Relaxed surfaces of CoPt2 (I4/mmm)

Miller indices refer to the conventional cell with roughly a = 2.7 Å, c = 11.4 Å. A slab's termination, or an adsorbate's site, needn't be the most stable one. Unless it was free, the lattice is the bulk crystal's, which may come from another functional.

A (103) slab (5 Co and 10 Pt atoms, net moment 14 μB), relaxed in r2SCAN:
15
Lattice="2.7123 0 0 -1.3561 7.0184 0 0 0 23.1829" pbc="T T F"
Pt -0.012 6.114 7.15
Pt -0.013 1.598 7.199
Co 1.349 3.829 7.224
Pt -0.001 4.514 9.331
Co 1.356 2.249 9.365
Pt -0.001 0.016 9.456
Pt -0.001 2.979 11.516
Co 1.356 0.729 11.591
Pt 1.357 5.498 11.667
Pt 0.001 1.443 13.727
Co 0 6.228 13.818
Pt 1.357 3.963 13.852
Pt 1.368 2.364 16.033
Co 0.007 4.648 15.959
Pt 1.369 6.879 15.984

A (110) slab (6 Co and 12 Pt atoms, net moment 16.7 μB), relaxed in r2SCAN:
18
Lattice="3.8357 0 0 -1.9179 5.7189 0 0 0 23.8093" pbc="T T F"
Pt 1.918 1.8 7.135
Pt 0 3.919 7.135
Co 0 0 7.198
Co 1.918 0 9.031
Pt 0 1.802 9.03
Pt 1.918 3.917 9.03
Pt 1.918 1.797 10.948
Pt 0 3.922 10.948
Co 0 0 10.957
Co 1.918 0 12.852
Pt 0 1.797 12.861
Pt 1.918 3.922 12.861
Co 0 0 14.779
Pt 1.918 1.802 14.78
Pt 0 3.917 14.78
Co 1.918 0 16.611
Pt 0 1.8 16.674
Pt 1.918 3.919 16.674

A (1 0 15) slab (15 Co and 30 Pt atoms, net moment 42.4 μB), relaxed in r2SCAN:
45
Lattice="2.7123 0 0 -1.3561 21.1306 0 0 0 27.2296" pbc="T T F"
Pt 0.011 0.717 7.394
Pt 0.01 19.453 7.682
Pt 1.361 17.214 8.523
Co 1.363 2.613 8.6
Pt 1.363 14.545 9.216
Co 1.373 0.135 9.464
Pt -0.006 4.508 9.871
Pt 1.363 11.832 9.881
Co 0.004 18.817 10.108
Co 0.007 16.262 10.594
Pt 0.017 1.984 10.731
Pt 1.363 9.135 10.652
Co 0.007 13.592 11.204
Pt 1.353 6.471 11.328
Pt 1.368 20.564 11.541
Co 0.007 10.93 11.895
Pt 1.362 17.953 12.146
Pt 1.358 3.909 12.321
Co 0.004 8.236 12.701
Pt 1.363 15.341 12.688
Pt 1.368 1.325 13.177
Pt 1.363 12.717 13.296
Co 0.003 5.704 13.592
Pt 0.008 19.823 13.887
Pt 1.368 10.085 14.006
Co 0.004 3.173 14.482
Pt 0.006 17.199 14.494
Pt 1.359 7.5 14.862
Pt 0.005 14.588 15.037
Co 0.006 0.48 15.288
Pt 0.011 11.977 15.642
Pt 1.353 4.939 15.855
Co 1.362 18.948 15.979
Pt 1.362 2.275 16.531
Pt 0.017 9.425 16.451
Co 1.362 16.279 16.588
Co 1.36 13.724 17.074
Pt -0.005 6.902 17.313
Pt 0.006 20.709 17.301
Co 1.373 11.274 17.718
Pt 0.006 17.996 17.966
Co 1.363 8.797 18.582
Pt 0.005 15.326 18.659
Pt 1.367 13.087 19.5
Pt 0.011 10.692 19.789

A (102) slab (18 Co and 36 Pt atoms, net moment 50.3 μB), relaxed in r2SCAN:
54
Lattice="2.7123 0 0 0 25.318 0 0 0 25.2478" pbc="T T F"
Co 0 25.071 7.392
Pt 1.356 22.953 7.545
Pt 1.356 10.284 7.609
Pt 0 7.881 7.932
Pt 0 20.561 7.921
Co 1.356 5.72 8.462
Co 1.356 18.349 8.458
Pt 0 3.547 8.755
Pt 0 16.166 8.754
Pt 1.356 1.123 9.015
Pt 1.356 13.745 9.128
Co 0 11.516 9.464
Co 0 24.133 9.557
Pt 1.356 9.304 10.059
Pt 1.356 21.927 10.063
Pt 0 6.768 10.375
Pt 0 19.435 10.358
Co 1.356 17.211 10.747
Co 1.356 4.537 10.774
Pt 0 2.321 11.237
Pt 0 15.019 11.257
Pt 1.356 12.503 11.529
Pt 1.356 25.182 11.54
Co 0 10.323 12.05
Co 0 22.988 12.026
Pt 1.356 8.141 12.467
Pt 1.356 20.795 12.489
Pt 0 5.618 12.781
Pt 0 18.281 12.758
Co 1.356 3.435 13.198
Co 1.356 16.088 13.222
Pt 0 1.256 13.719
Pt 0 13.894 13.708
Pt 1.356 11.437 14.011
Pt 1.356 24.057 13.991
Co 0 9.221 14.474
Co 0 21.865 14.501
Pt 1.356 6.99 14.873
Pt 1.356 19.642 14.89
Pt 0 4.454 15.189
Pt 0 17.15 15.185
Co 1.356 14.943 15.691
Co 1.356 2.242 15.784
Pt 0 0.013 16.12
Pt 0 12.635 16.233
Pt 1.356 10.212 16.493
Pt 1.356 22.91 16.494
Co 0 8.038 16.786
Co 0 20.728 16.789
Pt 1.356 5.877 17.316
Pt 1.356 18.516 17.327
Pt 0 3.474 17.639
Pt 0 16.123 17.703
Co 1.356 14.006 17.856

A (102) slab (9 Co and 18 Pt atoms, net moment 25.1 μB), relaxed in r2SCAN with the first 9 atoms held:
27
Lattice="2.7123 0 0 0 12.659 0 0 0 24.7941" pbc="T T F"
Pt 1.356 8.127 10.786
Pt 0 5.632 11.104
Co 1.356 3.424 11.558
Pt 0 1.216 12.011
Pt 1.356 11.38 12.329
Co 0 9.172 12.783
Pt 1.356 6.964 13.237
Pt 0 4.47 13.554
Co 1.356 2.262 14.008
Pt 0 3.383 7.165
Pt 1.356 0.965 7.472
Co 0 11.461 7.995
Pt 1.356 9.27 8.299
Pt 0 6.835 8.675
Co 1.356 4.611 9.038
Pt 0 2.385 9.596
Pt 1.356 12.519 9.918
Co 0 10.31 10.304
Pt 0 0.056 14.441
Pt 1.356 10.218 14.745
Co 0 8.008 15.227
Pt 1.356 5.699 15.754
Pt 0 3.277 16.031
Co 1.356 1.116 16.332
Pt 0 11.564 16.877
Pt 1.356 9.172 17.255
Co 0 7.055 17.39

A (318) slab (14 Co and 28 Pt atoms, net moment 39.4 μB), relaxed in r2SCAN:
42
Lattice="7.1482 0 0 -3.0874 8.002 0 0 0 24.163" pbc="T T F"
Pt 3.163 1.137 7.222
Co 5.552 0.191 7.479
Pt -2.18 7.469 7.581
Pt 0.518 6.591 7.838
Co 2.971 5.777 8.135
Pt -1.693 4.894 8.245
Pt 1.016 4.098 8.555
Co 3.461 3.248 8.746
Pt 5.957 2.346 8.848
Pt 1.517 1.575 9.282
Co 4.008 0.632 9.533
Pt 3.427 7.794 9.751
Pt -0.998 6.977 10.077
Co 1.464 6.06 10.269
Pt 3.932 5.191 10.457
Pt -0.509 4.407 10.803
Co 1.969 3.521 10.992
Pt 4.447 2.631 11.137
Pt 0.027 1.865 11.506
Co 2.502 0.968 11.721
Pt 4.974 0.082 11.903
Pt -2.512 7.303 12.26
Co -0.041 6.417 12.442
Pt 2.434 5.52 12.657
Pt 5.163 4.754 13.026
Co 0.493 3.864 13.171
Pt 2.971 2.978 13.36
Pt 5.678 2.194 13.706
Co 0.998 1.325 13.894
Pt 3.46 0.408 14.086
Pt 3.096 7.593 14.412
Co -1.546 6.753 14.63
Pt 0.944 5.81 14.881
Pt 3.653 5.039 15.315
Co -1 4.137 15.417
Pt 1.445 3.287 15.608
Pt 4.155 2.491 15.918
Co -0.509 1.608 16.028
Pt 1.943 0.794 16.325
Pt 1.554 7.918 16.582
Co 4.058 7.194 16.684
Pt -0.701 6.248 16.941

A (1 0 13) slab (13 Co and 26 Pt atoms, net moment 36.8 μB), relaxed in r2SCAN:
39
Lattice="2.7123 0 0 -1.3561 18.5341 0 0 0 26.8513" pbc="T T F"
Pt 0.013 0.889 7.378
Pt 0.013 17.033 7.738
Co 1.362 2.841 8.51
Pt 1.364 14.812 8.662
Co 1.377 0.377 9.463
Pt 1.359 12.14 9.519
Pt -0.005 4.778 9.727
Co 0.008 16.482 10.175
Pt 1.358 9.446 10.348
Pt 0.017 2.278 10.661
Co 0.004 13.952 10.762
Pt 1.353 6.798 11.121
Co 0.002 11.262 11.548
Pt 1.372 18.288 11.559
Pt 1.362 4.267 12.194
Pt 1.364 15.698 12.234
Co 0.004 8.616 12.432
Pt 1.357 13.098 12.879
Pt 1.37 1.712 13.124
Co 0.007 6.106 13.407
Pt 1.355 10.499 13.69
Pt 0.012 17.648 13.935
Co 0.009 3.595 14.382
Pt 1.364 7.944 14.62
Pt 0.005 15.048 14.58
Co 0.011 0.949 15.266
Pt -0.003 12.458 15.255
Pt 1.372 5.413 15.693
Co 1.365 16.794 16.051
Pt -0.004 9.934 16.153
Pt 1.368 2.765 16.466
Co 1.362 14.264 16.638
Pt 0.018 7.434 17.086
Pt 1.366 0.072 17.294
Co 1.348 11.835 17.351
Pt 0.005 15.934 18.151
Co 1.364 9.371 18.303
Pt 1.356 13.713 19.075
Pt 0 11.322 19.436

A (101) slab (8 Co and 16 Pt atoms, net moment 22.3 μB), relaxed in r2SCAN:
24
Lattice="2.7123 0 0 0 11.7551 0 0 0 24.7763" pbc="T T F"
Co 0 11.582 7.426
Pt 1.356 9.55 8.015
Pt 0 3.794 8.112
Pt 1.356 1.472 8.748
Pt 0 7.296 8.854
Co 1.356 5.236 9.751
Co 0 11.101 9.753
Pt 0 3.171 10.69
Pt 1.356 9.033 10.69
Pt 1.356 0.803 11.478
Pt 0 6.659 11.47
Co 0 10.5 12.349
Co 1.356 4.63 12.427
Pt 0 2.571 13.298
Pt 1.356 8.47 13.307
Pt 1.356 0.203 14.086
Pt 0 6.097 14.086
Co 1.356 4.029 15.023
Co 0 9.894 15.025
Pt 1.356 7.833 15.922
Pt 0 1.902 16.028
Pt 1.356 11.335 16.664
Pt 0 5.579 16.761
Co 1.356 3.548 17.351

A (101) slab (4 Co and 8 Pt atoms, net moment 11.1 μB), relaxed in r2SCAN with the first 4 atoms held:
12
Lattice="2.7123 0 0 -1.3561 5.8775 0 0 0 23.8722" pbc="T T F"
Pt 0 3.187 10.653
Pt 1.356 0.813 11.484
Co 1.356 4.626 12.388
Pt 0 2.561 13.292
Co 1.366 5.806 7.402
Pt 0.008 3.783 7.975
Pt 1.363 1.525 8.784
Co 1.35 5.251 9.755
Pt 1.355 0.163 14.089
Co 1.355 3.983 15.076
Pt -0.002 1.941 15.903
Pt -0.001 5.521 16.675

A (001) slab (3 Co and 6 Pt atoms, net moment 8.3 μB), relaxed in r2SCAN:
9
Lattice="2.7123 0 0 0 2.7123 0 0 0 29.259" pbc="T T F"
Pt 0 0 7.134
Co 1.356 1.356 8.877
Pt 0 0 10.713
Pt 1.356 1.356 12.827
Co 0 0 14.629
Pt 1.356 1.356 16.432
Pt 0 0 18.546
Co 1.356 1.356 20.382
Pt 0 0 22.125

A (215) slab (10 Co and 20 Pt atoms, net moment 28.1 μB), relaxed in r2SCAN:
30
Lattice="6.0648 0 0 -3.0324 6.4732 0 0 0 24.4801" pbc="T T F"
Pt 2.992 3.01 7.237
Co 1.145 1.259 7.614
Pt 2.477 5.748 7.797
Pt 0.58 3.66 8.155
Co 4.889 1.748 8.494
Pt 0.01 6.361 8.69
Pt -1.772 4.205 9.234
Co 2.442 2.334 9.604
Pt 0.639 0.412 9.907
Pt 1.829 4.738 10.333
Co -0.006 2.871 10.656
Pt 4.247 0.98 10.927
Pt -0.591 5.307 11.394
Co 3.651 3.41 11.717
Pt 1.824 1.551 12.018
Pt 3.028 5.836 12.462
Co 1.201 3.976 12.764
Pt -0.622 2.08 13.086
Pt 0.605 6.407 13.553
Co -1.207 4.516 13.824
Pt 3.022 2.649 14.147
Pt 1.181 0.501 14.573
Co 2.409 5.053 14.876
Pt 0.559 3.182 15.247
Pt 4.842 1.026 15.79
Co -0.037 5.639 15.986
Pt 4.272 3.727 16.325
Pt 2.375 1.638 16.683
Co -2.357 6.128 16.866
Pt 1.86 4.377 17.243
